Relaxed surfaces of TiCo2Al5 (I4/mmm)

Miller indices refer to the conventional cell with roughly a = 3.9 Å, c = 14.4 Å. A slab's termination, or an adsorbate's site, needn't be the most stable one. Unless it was free, the lattice is the bulk crystal's, which may come from another functional.

A (001) slab (10 Al, 4 Co and 2 Ti atoms), relaxed in RPBE with the first 8 atoms held:
16
Lattice="3.9399 0 0 0 3.9399 0 0 0 27.1576" pbc="T T F"
Al 1.97 0 6.198
Al 0 1.97 6.198
Co 0 0 7.524
Co 1.97 1.97 7.691
Al 1.97 0 9.163
Al 0 1.97 9.163
Al 0 0 11.261
Ti 1.97 1.97 11.261
Al 1.97 0 13.398
Al 0 1.97 13.398
Co 1.97 1.97 14.785
Co 0 0 15.039
Al 1.97 0 16.425
Al 0 1.97 16.425
Ti 0 0 18.43
Al 1.97 1.97 18.608

A (001) slab with H added as an adsorbate (40 Al, 16 Co, 1 H and 8 Ti atoms), relaxed in RPBE with the first 32 atoms held:
65
Lattice="7.8799 0 0 0 7.8799 0 0 0 27.1576" pbc="T T F"
Al 1.97 1.97 6.052
Al 5.91 1.97 6.052
Al 1.97 5.91 6.052
Al 5.91 5.91 6.052
Ti 0 0 6.23
Ti 3.94 0 6.23
Ti 0 3.94 6.23
Ti 3.94 3.94 6.23
Al 1.97 0 8.236
Al 5.91 0 8.236
Al 0 1.97 8.236
Al 3.94 1.97 8.236
Al 1.97 3.94 8.236
Al 5.91 3.94 8.236
Al 0 5.91 8.236
Al 3.94 5.91 8.236
Co 0 0 9.635
Co 3.94 0 9.635
Co 0 3.94 9.635
Co 3.94 3.94 9.635
Co 1.97 1.97 9.862
Co 5.91 1.97 9.862
Co 1.97 5.91 9.862
Co 5.91 5.91 9.862
Al 1.97 0 11.261
Al 5.91 0 11.261
Al 0 1.97 11.261
Al 3.94 1.97 11.261
Al 1.97 3.94 11.261
Al 5.91 3.94 11.261
Al 0 5.91 11.261
Al 3.94 5.91 11.261
Al 0 0.004 13.373
Al 3.94 0.005 13.377
Ti 1.966 1.97 13.412
Ti 5.914 1.97 13.412
Al 0 3.936 13.373
Al 3.94 3.935 13.377
Ti 1.967 5.91 13.408
Ti 5.913 5.91 13.408
Al 1.956 0.014 15.498
Al 5.924 0.014 15.498
Al 0 1.97 15.525
Al 3.94 1.97 15.523
Al 1.956 3.926 15.498
Al 5.924 3.926 15.498
Al 0 5.91 15.511
Al 3.94 5.91 15.467
Co 1.984 5.91 16.928
Co 5.896 5.91 16.928
Co 1.944 1.97 17.055
Co 5.936 1.97 17.055
Co 3.94 3.946 17.111
Co 3.94 7.874 17.111
Co 0 0.023 17.178
Co 0 3.917 17.178
Al 3.94 1.97 18.43
Al 1.978 3.982 18.437
Al 5.901 3.982 18.437
Al 1.978 7.838 18.437
Al 5.901 7.838 18.437
Al 0 5.91 18.471
Al 3.94 5.91 18.453
Al 0 1.97 18.703
H 0 1.97 20.321

A (001) slab with H added as an adsorbate (40 Al, 16 Co, 1 H and 8 Ti atoms), relaxed in RPBE with the first 32 atoms held:
65
Lattice="7.8799 0 0 0 7.8799 0 0 0 27.1576" pbc="T T F"
Al 1.97 0 6.198
Al 5.91 0 6.198
Al 0 1.97 6.198
Al 3.94 1.97 6.198
Al 1.97 3.94 6.198
Al 5.91 3.94 6.198
Al 0 5.91 6.198
Al 3.94 5.91 6.198
Co 0 0 7.524
Co 3.94 0 7.524
Co 0 3.94 7.524
Co 3.94 3.94 7.524
Co 1.97 1.97 7.691
Co 5.91 1.97 7.691
Co 1.97 5.91 7.691
Co 5.91 5.91 7.691
Al 1.97 0 9.163
Al 5.91 0 9.163
Al 0 1.97 9.163
Al 3.94 1.97 9.163
Al 1.97 3.94 9.163
Al 5.91 3.94 9.163
Al 0 5.91 9.163
Al 3.94 5.91 9.163
Al 0 0 11.261
Al 3.94 0 11.261
Ti 1.97 1.97 11.261
Ti 5.91 1.97 11.261
Al 0 3.94 11.261
Al 3.94 3.94 11.261
Ti 1.97 5.91 11.261
Ti 5.91 5.91 11.261
Al 0 1.969 13.39
Al 3.94 1.969 13.392
Al 1.97 3.944 13.395
Al 5.91 3.944 13.395
Al 0 5.909 13.394
Al 3.94 5.909 13.399
Al 1.97 7.875 13.395
Al 5.91 7.875 13.395
Co 1.972 1.969 14.772
Co 5.908 1.969 14.772
Co 1.965 5.909 14.796
Co 5.914 5.909 14.796
Co 0 3.947 15.029
Co 3.94 3.946 15.034
Co 0 7.87 15.028
Co 3.94 7.871 15.033
Al 1.966 0.003 16.425
Al 5.914 0.003 16.425
Al 0 1.968 16.377
Al 3.94 1.969 16.398
Al 1.966 3.934 16.425
Al 5.914 3.934 16.425
Al 0 5.908 16.438
Al 3.94 5.909 16.43
Ti 3.94 3.953 18.432
Ti 3.94 7.863 18.432
Ti 0 0.113 18.462
Ti 0 3.822 18.462
Al 2.052 1.968 18.601
Al 5.828 1.968 18.601
Al 1.933 5.908 18.612
Al 5.947 5.908 18.612
H 0 1.967 19.316

A (001) slab with O added as an adsorbate (40 Al, 16 Co, 1 O and 8 Ti atoms), relaxed in RPBE with the first 32 atoms held:
65
Lattice="7.8799 0 0 0 7.8799 0 0 0 27.1576" pbc="T T F"
Al 1.97 1.97 6.052
Al 5.91 1.97 6.052
Al 1.97 5.91 6.052
Al 5.91 5.91 6.052
Ti 0 0 6.23
Ti 3.94 0 6.23
Ti 0 3.94 6.23
Ti 3.94 3.94 6.23
Al 1.97 0 8.236
Al 5.91 0 8.236
Al 0 1.97 8.236
Al 3.94 1.97 8.236
Al 1.97 3.94 8.236
Al 5.91 3.94 8.236
Al 0 5.91 8.236
Al 3.94 5.91 8.236
Co 0 0 9.635
Co 3.94 0 9.635
Co 0 3.94 9.635
Co 3.94 3.94 9.635
Co 1.97 1.97 9.862
Co 5.91 1.97 9.862
Co 1.97 5.91 9.862
Co 5.91 5.91 9.862
Al 1.97 0 11.261
Al 5.91 0 11.261
Al 0 1.97 11.261
Al 3.94 1.97 11.261
Al 1.97 3.94 11.261
Al 5.91 3.94 11.261
Al 0 5.91 11.261
Al 3.94 5.91 11.261
Al 0 0 13.39
Al 3.939 0 13.377
Ti 1.972 1.972 13.409
Ti 5.911 1.968 13.404
Al 0 3.939 13.377
Al 3.939 3.939 13.383
Ti 1.968 5.911 13.404
Ti 5.907 5.907 13.406
Al 5.893 0.007 15.515
Al 3.964 1.962 15.51
Al 7.876 1.976 15.507
Al 5.923 3.918 15.5
Al 1.962 3.964 15.51
Al 0.007 5.893 15.515
Al 3.918 5.923 15.5
Al 1.976 7.876 15.507
Co 1.979 1.979 16.91
Co 5.889 5.889 16.909
Co 5.955 1.963 17.078
Co 3.961 3.961 17.122
Co 1.963 5.955 17.078
Co 7.875 7.875 17.064
Co 7.875 3.903 17.207
Co 3.903 7.875 17.207
Al 3.947 1.987 18.399
Al 1.987 3.947 18.399
Al 7.824 5.923 18.449
Al 5.923 7.824 18.449
Al 5.912 3.963 18.488
Al 3.963 5.912 18.488
Al 1.911 0.086 18.629
Al 0.086 1.911 18.629
O 1.103 1.103 19.868

A (001) slab with O added as an adsorbate (40 Al, 16 Co, 1 O and 8 Ti atoms), relaxed in RPBE with the first 32 atoms held:
65
Lattice="7.8799 0 0 0 7.8799 0 0 0 27.1576" pbc="T T F"
Al 1.97 0 6.198
Al 5.91 0 6.198
Al 0 1.97 6.198
Al 3.94 1.97 6.198
Al 1.97 3.94 6.198
Al 5.91 3.94 6.198
Al 0 5.91 6.198
Al 3.94 5.91 6.198
Co 0 0 7.524
Co 3.94 0 7.524
Co 0 3.94 7.524
Co 3.94 3.94 7.524
Co 1.97 1.97 7.691
Co 5.91 1.97 7.691
Co 1.97 5.91 7.691
Co 5.91 5.91 7.691
Al 1.97 0 9.163
Al 5.91 0 9.163
Al 0 1.97 9.163
Al 3.94 1.97 9.163
Al 1.97 3.94 9.163
Al 5.91 3.94 9.163
Al 0 5.91 9.163
Al 3.94 5.91 9.163
Al 0 0 11.261
Al 3.94 0 11.261
Ti 1.97 1.97 11.261
Ti 5.91 1.97 11.261
Al 0 3.94 11.261
Al 3.94 3.94 11.261
Ti 1.97 5.91 11.261
Ti 5.91 5.91 11.261
Al 3.942 1.97 13.388
Al 7.878 1.97 13.386
Al 1.973 3.949 13.395
Al 5.907 3.945 13.397
Al 0.002 5.91 13.39
Al 3.937 5.91 13.404
Al 1.973 7.87 13.395
Al 5.907 7.875 13.397
Co 1.972 1.97 14.757
Co 5.909 1.97 14.777
Co 1.956 5.91 14.811
Co 5.924 5.91 14.803
Co 0.007 3.953 15.011
Co 3.932 3.952 15.024
Co 0.007 7.867 15.011
Co 3.932 7.868 15.024
Al 3.921 1.97 16.372
Al 7.875 1.97 16.351
Al 5.916 3.951 16.411
Al 3.934 5.91 16.414
Al 5.916 7.868 16.411
Al 1.961 0.037 16.457
Al 1.961 3.903 16.457
Al 0.019 5.91 16.451
Al 5.694 1.97 18.426
Ti 3.97 4.03 18.429
Ti 3.97 7.789 18.429
Ti 0.026 0.33 18.584
Ti 0.026 3.61 18.584
Al 1.88 5.91 18.591
Al 6.015 5.91 18.669
Al 2.275 1.97 18.819
O 0.597 1.97 19.605

A (001) slab with C added as an adsorbate (20 Al, 1 C, 8 Co and 4 Ti atoms, net moment 1.8 μB), relaxed in r2SCAN with the first 24 atoms held:
33
Lattice="3.8809 3.8809 0 -3.8809 3.8809 0 0 0 26.9558" pbc="T T F"
Al 0 1.94 6.209
Al -1.94 3.881 6.209
Al 1.94 3.881 6.209
Al 0 5.821 6.209
Co 0 0 7.49
Co 0 3.881 7.49
Co -1.94 1.94 7.65
Co 1.94 1.94 7.65
Al 0 1.94 9.09
Al -1.94 3.881 9.09
Al 1.94 3.881 9.09
Al 0 5.821 9.09
Al 0 0 11.174
Ti -1.94 1.94 11.174
Ti 1.94 1.94 11.174
Al 0 3.881 11.174
Al 0 1.94 13.282
Al -1.94 3.881 13.282
Al 1.94 3.881 13.282
Al 0 5.821 13.282
Co -1.94 1.94 14.661
Co 1.94 1.94 14.661
Co 0 0 14.869
Co 0 3.881 14.869
Al 0 1.94 16.229
Al -1.94 3.881 16.227
Al 1.94 3.881 16.227
Al 0 5.821 16.206
Ti 0 3.977 18.249
Ti 0 7.666 18.249
C 0.001 1.94 18.342
Al -1.928 5.821 18.566
Al 1.93 5.821 18.566

A (001) slab with CH3 added as an adsorbate (20 Al, 1 C, 8 Co, 3 H and 4 Ti atoms, net moment 3.9 μB), relaxed in r2SCAN with the first 20 atoms held:
36
Lattice="3.8809 3.8809 0 -3.8809 3.8809 0 0 0 26.9558" pbc="T T F"
Al -1.94 1.94 6.138
Al 1.94 1.94 6.138
Ti 0 0 6.239
Ti 0 3.881 6.239
Al 0 1.94 8.214
Al -1.94 3.881 8.214
Al 1.94 3.881 8.214
Al 0 5.821 8.214
Co 0 0 9.587
Co 0 3.881 9.587
Co -1.94 1.94 9.795
Co 1.94 1.94 9.795
Al 0 1.94 11.174
Al -1.94 3.881 11.174
Al 1.94 3.881 11.174
Al 0 5.821 11.174
Al 0 0 13.282
Ti -1.94 1.94 13.282
Ti 1.94 1.94 13.282
Al 0 3.881 13.282
Al 0 1.941 15.358
Al -1.939 3.882 15.358
Al 1.941 3.881 15.395
Al 0 5.821 15.358
Co -1.941 1.974 16.835
Co -1.941 5.788 16.838
Co -3.849 3.881 16.975
Co -0.03 3.881 16.978
Al -0.004 1.94 18.192
Al 1.943 3.882 18.232
Al 0 5.823 18.192
Al -1.941 3.882 18.504
C -1.983 3.891 20.514
H -2.457 2.989 20.915
H -2.557 4.735 20.911
H -0.987 3.948 20.961

A (001) slab (5 Al, 2 Co and 1 Ti atoms), relaxed in RPBE with the first 4 atoms held:
8
Lattice="3.9399 0 0 0 3.9399 0 0 0 19.8611" pbc="T T F"
Al 1.97 0 6.173
Al 0 1.97 6.173
Co 0 0 7.499
Co 1.97 1.97 7.726
Al 1.97 0 9.167
Al 0 1.97 9.167
Ti 1.97 1.97 11.128
Al 0 0 11.352

A (001) slab with N added as an adsorbate (10 Al, 4 Co, 1 N and 2 Ti atoms), relaxed in RPBE with the first 8 atoms held:
17
Lattice="3.9399 3.9399 0 -3.9399 3.9399 0 0 0 19.8611" pbc="T T F"
Al 0 1.97 6.173
Al -1.97 3.94 6.173
Al 1.97 3.94 6.173
Al 0 5.91 6.173
Co 0 0 7.499
Co 0 3.94 7.499
Co -1.97 1.97 7.726
Co 1.97 1.97 7.726
Al 0 1.97 9.136
Al -1.97 3.94 9.107
Al 1.97 3.94 9.129
Al 0 5.91 9.136
Ti -1.97 2.057 11.13
Ti -1.97 5.823 11.13
N 1.97 3.94 11.251
Al -3.937 3.94 11.496
Al -0.003 3.94 11.496

A (001) slab with N added as an adsorbate (10 Al, 4 Co, 1 N and 2 Ti atoms), relaxed in RPBE with the first 8 atoms held:
17
Lattice="3.9399 3.9399 0 -3.9399 3.9399 0 0 0 19.8611" pbc="T T F"
Al 0 0 6.053
Al 0 3.94 6.053
Ti -1.97 1.97 6.272
Ti 1.97 1.97 6.272
Al 0 1.97 8.235
Al -1.97 3.94 8.235
Al 1.97 3.94 8.235
Al 0 5.91 8.235
Co 0 0 9.685
Co -1.97 1.97 9.748
Co 1.97 1.97 9.748
Co 0 3.94 10.005
Al 0 1.891 11.223
Al -2.049 3.94 11.223
Al 2.049 3.94 11.223
Al 0 5.989 11.223
N 0 0 11.958

A (001) slab with C added as an adsorbate (40 Al, 1 C, 16 Co and 8 Ti atoms), relaxed in RPBE with the first 32 atoms held:
65
Lattice="7.8799 0 0 0 7.8799 0 0 0 27.1576" pbc="T T F"
Al 1.97 0 6.198
Al 5.91 0 6.198
Al 0 1.97 6.198
Al 3.94 1.97 6.198
Al 1.97 3.94 6.198
Al 5.91 3.94 6.198
Al 0 5.91 6.198
Al 3.94 5.91 6.198
Co 0 0 7.524
Co 3.94 0 7.524
Co 0 3.94 7.524
Co 3.94 3.94 7.524
Co 1.97 1.97 7.691
Co 5.91 1.97 7.691
Co 1.97 5.91 7.691
Co 5.91 5.91 7.691
Al 1.97 0 9.163
Al 5.91 0 9.163
Al 0 1.97 9.163
Al 3.94 1.97 9.163
Al 1.97 3.94 9.163
Al 5.91 3.94 9.163
Al 0 5.91 9.163
Al 3.94 5.91 9.163
Al 0 0 11.261
Al 3.94 0 11.261
Ti 1.97 1.97 11.261
Ti 5.91 1.97 11.261
Al 0 3.94 11.261
Al 3.94 3.94 11.261
Ti 1.97 5.91 11.261
Ti 5.91 5.91 11.261
Al 1.968 0.007 13.392
Al 5.912 0.007 13.392
Al 0 1.97 13.387
Al 3.94 1.97 13.41
Al 1.968 3.933 13.392
Al 5.912 3.933 13.392
Al 0 5.91 13.387
Al 3.94 5.91 13.378
Co 1.958 1.97 14.814
Co 5.922 1.97 14.814
Co 1.971 5.91 14.767
Co 5.909 5.91 14.767
Co 0 0.005 15.041
Co 0 3.934 15.041
Co 3.94 3.945 15.019
Co 3.94 7.875 15.019
Al 0 1.97 16.404
Al 3.94 1.97 16.413
Al 1.985 3.963 16.411
Al 5.895 3.963 16.411
Al 0 5.91 16.383
Al 3.94 5.91 16.411
Al 1.985 7.857 16.411
Al 5.895 7.857 16.411
Ti 3.94 0.003 18.441
Ti 3.94 3.937 18.441
Ti 0 4.008 18.438
Ti 0 7.811 18.438
C 0 1.97 18.537
Al 2.02 5.91 18.608
Al 5.86 5.91 18.608
Al 2.028 1.97 18.722
Al 5.852 1.97 18.722

A (001) slab with C added as an adsorbate (40 Al, 1 C, 16 Co and 8 Ti atoms), relaxed in RPBE with the first 32 atoms held:
65
Lattice="7.8799 0 0 0 7.8799 0 0 0 27.1576" pbc="T T F"
Al 1.97 1.97 6.052
Al 5.91 1.97 6.052
Al 1.97 5.91 6.052
Al 5.91 5.91 6.052
Ti 0 0 6.23
Ti 3.94 0 6.23
Ti 0 3.94 6.23
Ti 3.94 3.94 6.23
Al 1.97 0 8.236
Al 5.91 0 8.236
Al 0 1.97 8.236
Al 3.94 1.97 8.236
Al 1.97 3.94 8.236
Al 5.91 3.94 8.236
Al 0 5.91 8.236
Al 3.94 5.91 8.236
Co 0 0 9.635
Co 3.94 0 9.635
Co 0 3.94 9.635
Co 3.94 3.94 9.635
Co 1.97 1.97 9.862
Co 5.91 1.97 9.862
Co 1.97 5.91 9.862
Co 5.91 5.91 9.862
Al 1.97 0 11.261
Al 5.91 0 11.261
Al 0 1.97 11.261
Al 3.94 1.97 11.261
Al 1.97 3.94 11.261
Al 5.91 3.94 11.261
Al 0 5.91 11.261
Al 3.94 5.91 11.261
Al 0 0 13.405
Al 3.94 0 13.385
Ti 1.975 1.975 13.405
Ti 5.905 1.975 13.405
Al 0 3.94 13.385
Al 3.94 3.94 13.39
Ti 1.975 5.905 13.405
Ti 5.905 5.905 13.405
Al 1.982 0 15.508
Al 5.898 0 15.508
Al 0 1.982 15.508
Al 3.94 1.952 15.517
Al 1.952 3.94 15.517
Al 5.928 3.94 15.517
Al 0 5.898 15.508
Al 3.94 5.928 15.517
Co 0 0 16.979
Co 1.966 1.966 16.999
Co 5.914 1.966 16.999
Co 1.966 5.914 16.999
Co 5.914 5.914 16.999
Co 3.94 3.94 17.11
Co 3.94 0 17.233
Co 0 3.94 17.233
Al 1.893 0 18.537
Al 5.987 0 18.537
Al 0 1.893 18.537
Al 3.94 1.978 18.455
Al 1.978 3.94 18.455
Al 5.902 3.94 18.455
Al 3.94 5.902 18.455
Al 0 5.987 18.537
C 0 0 19.295

A (001) slab with CH3 added as an adsorbate (40 Al, 1 C, 16 Co, 3 H and 8 Ti atoms), relaxed in RPBE with the first 32 atoms held:
68
Lattice="7.8799 0 0 0 7.8799 0 0 0 27.1576" pbc="T T F"
Al 1.97 1.97 6.052
Al 5.91 1.97 6.052
Al 1.97 5.91 6.052
Al 5.91 5.91 6.052
Ti 0 0 6.23
Ti 3.94 0 6.23
Ti 0 3.94 6.23
Ti 3.94 3.94 6.23
Al 1.97 0 8.236
Al 5.91 0 8.236
Al 0 1.97 8.236
Al 3.94 1.97 8.236
Al 1.97 3.94 8.236
Al 5.91 3.94 8.236
Al 0 5.91 8.236
Al 3.94 5.91 8.236
Co 0 0 9.635
Co 3.94 0 9.635
Co 0 3.94 9.635
Co 3.94 3.94 9.635
Co 1.97 1.97 9.862
Co 5.91 1.97 9.862
Co 1.97 5.91 9.862
Co 5.91 5.91 9.862
Al 1.97 0 11.261
Al 5.91 0 11.261
Al 0 1.97 11.261
Al 3.94 1.97 11.261
Al 1.97 3.94 11.261
Al 5.91 3.94 11.261
Al 0 5.91 11.261
Al 3.94 5.91 11.261
Al 0.006 0 13.373
Al 3.934 0 13.373
Ti 1.97 1.965 13.41
Ti 5.91 1.966 13.41
Al 0.007 3.94 13.377
Al 3.933 3.94 13.377
Ti 1.97 5.914 13.41
Ti 5.91 5.913 13.41
Al 1.97 0 15.532
Al 5.91 -0.001 15.51
Al 0.019 1.952 15.497
Al 3.921 1.952 15.497
Al 1.97 3.939 15.522
Al 5.911 3.94 15.46
Al 0.019 5.927 15.497
Al 3.921 5.927 15.496
Co 5.91 1.985 16.913
Co 5.91 5.894 16.913
Co 1.97 1.943 17.069
Co 3.948 3.94 17.099
Co 7.872 3.94 17.101
Co 1.97 5.935 17.066
Co 0.031 -0.001 17.191
Co 3.91 0 17.188
Al 3.992 1.987 18.428
Al 7.827 1.987 18.426
Al 1.971 3.94 18.427
Al 3.991 5.894 18.431
Al 7.828 5.894 18.43
Al 5.91 3.94 18.459
Al 5.909 7.878 18.465
Al 1.97 0 18.761
C 1.96 0.01 20.79
H 2.933 0.312 21.207
H 1.197 0.693 21.196
H 1.733 6.889 21.196
